Relaxed structures: P4/nmm LiOH(001) on F-43m ZnSe(100)

5 cells of LiOH(001) on 4 of ZnSe(100), with [2-10] along [01-1]; the film is strained by +1.9% and +1.9% in the plane and −1.7% along its normal. The learned potential PET-MAD placed the film on the substrate, for up to three pairs of terminations. DFT then relaxed up to 6 Å on each side of the interface, with the rest of the substrate held and the rest of the film rigid, and the same atoms of each slab alone.

The interface (50 H, 50 Li, 50 O, 28 Se and 28 Zn atoms), relaxed in r2SCAN+rVV10:
206
Lattice="0 7.9828 0 -7.9828 0 0 0 0 51.84" pbc="T T F"
Zn -5.993 2.002 6.613
Zn -2.001 5.994 6.613
Se -3.754 1.996 6.732
Se -0.246 1.997 6.737
Se -7.745 5.988 6.732
Se -4.238 5.988 6.737
Zn -3.996 0.002 8.2
Zn -0.004 0 8.199
Zn -3.995 3.991 8.199
Zn -0.005 3.993 8.2
Se -5.991 0.011 9.629
Se -5.992 3.98 9.628
Se -2 4.002 9.629
Se -2.001 7.972 9.628
Zn -5.987 1.996 11.04
Zn -1.996 1.996 11.04
Zn -5.987 5.987 11.04
Zn -1.996 5.987 11.04
Se -3.991 1.996 12.451
Se 0 1.996 12.451
Se -3.991 5.987 12.451
Se 0 5.987 12.451
Zn -3.991 0 13.862
Zn 0 0 13.862
Zn -3.991 3.991 13.862
Zn 0 3.991 13.862
Se -5.987 0 15.274
Se -1.996 0 15.274
Se -5.987 3.991 15.274
Se -1.996 3.991 15.274
Zn -5.987 1.996 16.685
Zn -1.996 1.996 16.685
Zn -5.987 5.987 16.685
Zn -1.996 5.987 16.685
Se -3.991 1.996 18.096
Se 0 1.996 18.096
Se -3.991 5.987 18.096
Se 0 5.987 18.096
Zn -7.981 0 19.496
Zn -3.988 0 19.468
Zn -3.989 3.992 19.522
Zn -0.002 3.992 19.519
Se -2.014 0.027 20.864
Se -5.965 7.952 20.861
Se -5.992 3.98 20.957
Se -1.99 4.007 20.963
Zn -5.955 1.895 22.319
Zn -2.024 6.09 22.332
Zn -2.181 1.948 22.351
Zn -5.796 6.034 22.351
Zn -7.968 3.988 23.56
Se -0.081 1.73 23.703
Se -7.893 6.246 23.714
Se -4.097 2.115 23.831
Se -3.887 5.877 23.841
Zn -4.033 0.005 24.932
H -2.031 0.937 25.718
H -4.063 3.997 25.722
H -6.08 7.101 25.679
H -7.331 2.398 25.88
H -0.838 5.582 25.858
O -2.59 0.618 26.442
O -5.51 7.403 26.403
O -4.077 3.999 26.688
O -7.265 2.458 26.842
O -0.897 5.538 26.82
Li -3.309 2.388 27.324
Li -4.833 5.621 27.309
Li -6.433 0.867 27.444
Li -5.647 3.255 27.469
Li -2.507 4.749 27.468
Li -7.326 6.373 27.528
Li -1.703 7.131 27.45
Li -4.066 0.014 27.584
Li -0.822 1.618 27.581
Li -0.088 4.002 27.607
O -4.822 1.583 28.285
O -1.753 3.108 28.304
O -6.396 4.907 28.285
O -3.322 6.42 28.282
O -0.069 7.98 28.252
H -4.792 1.653 29.243
H -6.278 4.978 29.236
H -3.369 6.349 29.239
H -0.061 7.96 29.214
H -1.89 3.057 29.254
H -2.497 0.814 29.718
H -7.266 2.442 29.718
H -4.089 4.019 29.716
H -0.911 5.593 29.718
H -5.675 7.231 29.718
O -2.487 0.826 30.679
O -7.276 2.422 30.679
O -4.083 4.019 30.679
O -0.89 5.616 30.679
O -5.68 7.212 30.679
Li -4.084 0.027 31.493
Li -6.479 0.826 31.492
Li -0.891 1.623 31.493
Li -3.286 2.423 31.492
Li -5.681 3.22 31.493
Li -0.093 4.019 31.492
Li -2.488 4.816 31.493
Li -4.883 5.616 31.492
Li -7.277 6.413 31.493
Li -1.69 7.212 31.492
O -0.093 0.028 32.306
O -4.882 1.624 32.306
O -1.689 3.221 32.306
O -6.479 4.817 32.306
O -3.286 6.414 32.306
H -0.092 0.028 33.27
H -4.882 1.625 33.27
H -1.689 3.222 33.27
H -6.479 4.818 33.27
H -3.285 6.415 33.27
H -2.486 0.827 33.73
H -7.276 2.424 33.73
H -4.082 4.02 33.73
H -0.889 5.617 33.73
H -5.679 7.213 33.73
O -2.487 0.826 34.694
O -7.276 2.422 34.694
O -4.083 4.019 34.694
O -0.89 5.616 34.694
O -5.68 7.212 34.694
Li -4.084 0.027 35.508
Li -6.479 0.826 35.507
Li -0.891 1.623 35.508
Li -3.286 2.423 35.507
Li -5.681 3.22 35.508
Li -0.093 4.019 35.507
Li -2.488 4.816 35.508
Li -4.883 5.616 35.507
Li -7.277 6.413 35.508
Li -1.69 7.212 35.507
O -0.093 0.028 36.321
O -4.882 1.624 36.321
O -1.689 3.221 36.321
O -6.479 4.817 36.321
O -3.286 6.414 36.321
H -0.092 0.028 37.285
H -4.882 1.625 37.285
H -1.689 3.222 37.285
H -6.479 4.818 37.285
H -3.285 6.415 37.285
H -2.486 0.827 37.745
H -7.276 2.424 37.745
H -4.082 4.02 37.745
H -0.889 5.617 37.745
H -5.679 7.213 37.745
O -2.487 0.826 38.709
O -7.276 2.422 38.709
O -4.083 4.019 38.709
O -0.89 5.616 38.709
O -5.68 7.212 38.709
Li -4.084 0.027 39.524
Li -6.479 0.826 39.523
Li -0.891 1.623 39.524
Li -3.286 2.423 39.523
Li -5.681 3.22 39.524
Li -0.093 4.019 39.523
Li -2.488 4.816 39.524
Li -4.883 5.616 39.523
Li -7.277 6.413 39.524
Li -1.69 7.212 39.523
O -0.093 0.028 40.336
O -4.882 1.624 40.336
O -1.689 3.221 40.336
O -6.479 4.817 40.336
O -3.286 6.414 40.336
H -0.095 0.026 41.296
H -4.885 1.623 41.296
H -1.692 3.219 41.296
H -6.481 4.816 41.296
H -3.288 6.412 41.296
H -2.514 0.813 41.725
H -7.304 2.409 41.725
H -4.111 4.006 41.725
H -0.917 5.602 41.725
H -5.707 7.199 41.725
O -2.506 0.818 42.685
O -7.295 2.414 42.685
O -4.102 4.011 42.685
O -0.909 5.607 42.685
O -5.699 7.204 42.685
Li -4.106 0.019 43.5
Li -6.498 0.819 43.5
Li -0.913 1.616 43.5
Li -3.305 2.415 43.5
Li -5.702 3.212 43.5
Li -0.112 4.012 43.5
Li -2.509 4.809 43.5
Li -4.901 5.609 43.5
Li -7.299 6.405 43.5
Li -1.708 7.205 43.5
O -0.113 0.019 44.314
O -4.903 1.616 44.314
O -1.71 3.212 44.314
O -6.5 4.809 44.314
O -3.306 6.405 44.314
H -0.112 0.016 45.272
H -4.902 1.612 45.272
H -1.709 3.209 45.272
H -6.498 4.806 45.272
H -3.305 6.402 45.272

The strained slab of P4/nmm LiOH(001) alone (50 H, 50 Li and 50 O atoms), relaxed in r2SCAN+rVV10:
150
Lattice="0 7.9828 0 -7.9828 0 0 0 0 33.6" pbc="T T F"
H -2.485 0.825 7.009
H -7.278 2.422 7.009
H -4.084 4.019 7.008
H -0.891 5.615 7.008
H -5.68 7.212 7.008
O -2.487 0.827 7.967
O -7.278 2.424 7.967
O -4.084 4.02 7.967
O -0.891 5.617 7.967
O -5.681 7.213 7.966
Li -4.084 0.029 8.778
Li -6.479 0.827 8.778
Li -0.891 1.625 8.78
Li -3.286 2.424 8.778
Li -5.681 3.222 8.779
Li -0.093 4.02 8.778
Li -2.488 4.819 8.778
Li -4.883 5.617 8.778
Li -7.277 6.415 8.777
Li -1.689 7.213 8.779
O -0.091 0.029 9.594
O -4.881 1.625 9.593
O -1.689 3.222 9.594
O -6.478 4.819 9.593
O -3.285 6.415 9.593
H -0.097 0.026 10.555
H -4.888 1.623 10.554
H -1.696 3.22 10.555
H -6.485 4.817 10.554
H -3.292 6.413 10.554
H -2.492 0.83 11.017
H -7.282 2.426 11.017
H -4.089 4.022 11.017
H -0.896 5.619 11.017
H -5.685 7.216 11.017
O -2.486 0.831 11.977
O -7.276 2.428 11.977
O -4.082 4.025 11.977
O -0.889 5.621 11.977
O -5.679 7.218 11.977
Li -4.083 0.032 12.792
Li -6.479 0.831 12.791
Li -0.89 1.629 12.792
Li -3.286 2.428 12.791
Li -5.68 3.225 12.792
Li -0.092 4.025 12.791
Li -2.487 4.822 12.792
Li -4.882 5.621 12.791
Li -7.277 6.418 12.792
Li -1.689 7.218 12.791
O -0.092 0.033 13.605
O -4.882 1.63 13.605
O -1.689 3.226 13.605
O -6.478 4.823 13.605
O -3.285 6.419 13.605
H -0.092 0.034 14.569
H -4.881 1.63 14.569
H -1.688 3.227 14.569
H -6.478 4.823 14.569
H -3.285 6.42 14.569
H -2.485 0.832 15.029
H -7.275 2.429 15.029
H -4.082 4.026 15.029
H -0.889 5.622 15.029
H -5.678 7.219 15.029
O -2.486 0.831 15.993
O -7.276 2.428 15.993
O -4.082 4.025 15.993
O -0.889 5.621 15.993
O -5.679 7.218 15.993
Li -4.083 0.032 16.807
Li -6.479 0.831 16.806
Li -0.89 1.629 16.807
Li -3.286 2.428 16.806
Li -5.68 3.225 16.807
Li -0.092 4.025 16.806
Li -2.487 4.822 16.807
Li -4.882 5.621 16.806
Li -7.277 6.418 16.807
Li -1.689 7.218 16.806
O -0.092 0.033 17.62
O -4.882 1.63 17.62
O -1.689 3.226 17.62
O -6.478 4.823 17.62
O -3.285 6.419 17.62
H -0.092 0.034 18.584
H -4.881 1.63 18.584
H -1.688 3.227 18.584
H -6.478 4.823 18.584
H -3.285 6.42 18.584
H -2.485 0.832 19.044
H -7.275 2.429 19.044
H -4.082 4.026 19.044
H -0.889 5.622 19.044
H -5.678 7.219 19.044
O -2.486 0.831 20.008
O -7.276 2.428 20.008
O -4.082 4.025 20.008
O -0.889 5.621 20.008
O -5.679 7.218 20.008
Li -4.083 0.032 20.823
Li -6.479 0.831 20.821
Li -0.89 1.629 20.823
Li -3.286 2.428 20.821
Li -5.68 3.225 20.823
Li -0.092 4.025 20.821
Li -2.487 4.822 20.823
Li -4.882 5.621 20.821
Li -7.277 6.418 20.823
Li -1.689 7.218 20.821
O -0.092 0.033 21.635
O -4.882 1.63 21.635
O -1.689 3.226 21.635
O -6.478 4.823 21.635
O -3.285 6.419 21.635
H -0.094 0.032 22.595
H -4.884 1.628 22.595
H -1.691 3.225 22.595
H -6.481 4.821 22.595
H -3.287 6.418 22.595
H -2.513 0.818 23.024
H -7.303 2.415 23.024
H -4.11 4.011 23.024
H -0.917 5.608 23.024
H -5.707 7.204 23.024
O -2.505 0.823 23.984
O -7.295 2.42 23.984
O -4.102 4.016 23.984
O -0.908 5.613 23.984
O -5.698 7.21 23.984
Li -4.105 0.024 24.799
Li -6.497 0.824 24.799
Li -0.912 1.621 24.799
Li -3.304 2.421 24.799
Li -5.702 3.217 24.799
Li -0.111 4.017 24.799
Li -2.509 4.814 24.799
Li -4.901 5.614 24.799
Li -7.298 6.411 24.799
Li -1.708 7.21 24.799
O -0.113 0.025 25.613
O -4.902 1.621 25.613
O -1.709 3.218 25.613
O -6.499 4.814 25.613
O -3.306 6.411 25.613
H -0.111 0.021 26.57
H -4.901 1.618 26.57
H -1.708 3.214 26.57
H -6.497 4.811 26.57
H -3.304 6.407 26.57

The interface (50 H, 50 Li, 50 O, 28 Se and 28 Zn atoms), relaxed in r2SCAN+rVV10:
206
Lattice="0 7.9828 0 -7.9828 0 0 0 0 56" pbc="T T F"
Se -0.01 1.993 7.119
Se -4.001 5.985 7.119
Zn -0.003 0.492 8.844
Zn -0.001 3.499 8.841
Zn -3.995 4.484 8.844
Zn -3.992 7.491 8.841
Se -5.989 0.002 10.162
Se -2.001 0.002 10.165
Se -5.992 3.994 10.165
Se -1.997 3.993 10.162
Zn -5.965 1.998 11.592
Zn -2.016 1.999 11.593
Zn -6.007 5.99 11.593
Zn -1.974 5.989 11.592
Se -3.991 1.996 12.998
Se 0 1.996 12.998
Se -3.991 5.987 12.998
Se 0 5.987 12.998
Zn -3.991 0 14.409
Zn 0 0 14.409
Zn -3.991 3.991 14.409
Zn 0 3.991 14.409
Se -5.987 0 15.821
Se -1.996 0 15.821
Se -5.987 3.991 15.821
Se -1.996 3.991 15.821
Zn -5.987 1.996 17.232
Zn -1.996 1.996 17.232
Zn -5.987 5.987 17.232
Zn -1.996 5.987 17.232
Se -3.991 1.996 18.643
Se 0 1.996 18.643
Se -3.991 5.987 18.643
Se 0 5.987 18.643
Zn -3.991 0 20.054
Zn 0 0 20.054
Zn -3.991 3.991 20.054
Zn 0 3.991 20.054
Se -5.988 4.009 21.452
Se -1.994 4.019 21.476
Se -5.988 7.969 21.48
Se -1.995 7.973 21.453
Zn -5.989 2.026 22.848
Zn -1.992 1.982 22.837
Zn -5.989 5.958 22.908
Zn -1.992 6.026 22.911
Se -3.985 2.009 24.246
Se -0.004 2.004 24.255
Se -7.981 5.985 24.359
Se -3.992 5.988 24.35
Zn -7.463 0.038 25.619
Zn -4.5 0.043 25.606
Zn -3.475 3.958 25.634
Zn -0.523 3.952 25.641
Se -5.974 0.31 27.341
Se -2.005 3.768 27.384
H -2.909 0.589 29.32
H -7.632 2.132 29.297
H -4.419 3.814 29.346
H -1.281 5.397 29.376
H -6.068 6.859 29.428
O -2.877 0.561 30.279
O -7.649 2.155 30.256
O -4.45 3.776 30.303
O -1.252 5.373 30.334
O -6.061 6.924 30.385
Li -6.859 0.564 31.122
Li -1.268 1.365 31.07
Li -3.66 2.167 31.102
Li -6.054 2.955 31.078
Li -0.462 3.751 31.089
Li -2.849 4.567 31.139
Li -2.066 6.964 31.12
Li -4.462 7.746 31.135
Li -5.253 5.345 31.181
Li -7.656 6.147 31.185
O -5.258 1.378 31.925
O -2.055 2.95 31.915
O -0.484 7.778 31.945
O -6.858 4.516 31.953
O -3.645 6.16 31.965
H -5.266 1.4 32.886
H -2.036 2.931 32.876
H -6.87 4.465 32.913
H -3.628 6.174 32.925
H -0.509 7.811 32.905
H -2.868 0.593 33.417
H -7.651 2.182 33.417
H -4.455 3.787 33.417
H -1.265 5.382 33.417
H -6.056 6.976 33.417
O -2.86 0.591 34.378
O -7.65 2.188 34.378
O -4.457 3.784 34.378
O -1.264 5.381 34.378
O -6.053 6.977 34.378
Li -6.853 0.591 35.192
Li -1.264 1.388 35.193
Li -3.66 2.188 35.192
Li -6.054 2.985 35.193
Li -0.467 3.784 35.192
Li -2.861 4.581 35.193
Li -5.256 5.381 35.192
Li -7.651 6.178 35.193
Li -2.063 6.977 35.192
Li -4.458 7.775 35.193
O -5.256 1.389 36.006
O -2.063 2.986 36.006
O -6.852 4.582 36.006
O -3.659 6.179 36.006
O -0.466 7.776 36.006
H -5.255 1.39 36.969
H -2.062 2.987 36.969
H -6.852 4.583 36.969
H -3.659 6.18 36.969
H -0.466 7.776 36.969
H -2.859 0.592 37.429
H -7.649 2.189 37.429
H -4.456 3.785 37.429
H -1.263 5.382 37.429
H -6.053 6.978 37.429
O -2.86 0.591 38.393
O -7.65 2.188 38.393
O -4.457 3.784 38.393
O -1.264 5.381 38.393
O -6.053 6.977 38.393
Li -6.853 0.591 39.207
Li -1.264 1.388 39.208
Li -3.66 2.188 39.207
Li -6.054 2.985 39.208
Li -0.467 3.784 39.207
Li -2.861 4.581 39.208
Li -5.256 5.381 39.207
Li -7.651 6.178 39.208
Li -2.063 6.977 39.207
Li -4.458 7.775 39.208
O -5.256 1.389 40.021
O -2.063 2.986 40.021
O -6.852 4.582 40.021
O -3.659 6.179 40.021
O -0.466 7.776 40.021
H -5.255 1.39 40.985
H -2.062 2.987 40.985
H -6.852 4.583 40.985
H -3.659 6.18 40.985
H -0.466 7.776 40.985
H -2.859 0.592 41.445
H -7.649 2.189 41.445
H -4.456 3.785 41.445
H -1.263 5.382 41.445
H -6.053 6.978 41.445
O -2.86 0.591 42.408
O -7.65 2.188 42.408
O -4.457 3.784 42.408
O -1.264 5.381 42.408
O -6.053 6.977 42.408
Li -6.853 0.591 43.222
Li -1.264 1.388 43.223
Li -3.66 2.188 43.222
Li -6.054 2.985 43.223
Li -0.467 3.784 43.222
Li -2.861 4.581 43.223
Li -5.256 5.381 43.222
Li -7.651 6.178 43.223
Li -2.063 6.977 43.222
Li -4.458 7.775 43.223
O -5.256 1.389 44.036
O -2.063 2.986 44.036
O -6.852 4.582 44.036
O -3.659 6.179 44.036
O -0.466 7.776 44.036
H -5.258 1.388 44.995
H -2.065 2.984 44.995
H -6.855 4.581 44.995
H -3.662 6.178 44.995
H -0.468 7.774 44.995
H -2.888 0.578 45.425
H -7.677 2.174 45.425
H -4.484 3.771 45.425
H -1.291 5.367 45.425
H -6.081 6.964 45.425
O -2.879 0.583 46.384
O -7.669 2.179 46.384
O -4.476 3.776 46.384
O -1.283 5.373 46.384
O -6.072 6.969 46.384
Li -6.871 0.584 47.199
Li -1.286 1.381 47.2
Li -3.678 2.18 47.199
Li -6.076 2.977 47.2
Li -0.485 3.777 47.199
Li -2.883 4.574 47.2
Li -5.275 5.374 47.199
Li -7.672 6.17 47.2
Li -2.082 6.97 47.199
Li -4.479 7.767 47.2
O -5.276 1.381 48.014
O -2.083 2.977 48.014
O -6.873 4.574 48.014
O -3.68 6.17 48.014
O -0.487 7.767 48.014
H -5.275 1.377 48.971
H -2.082 2.974 48.971
H -6.872 4.571 48.971
H -3.679 6.167 48.971
H -0.485 7.764 48.971
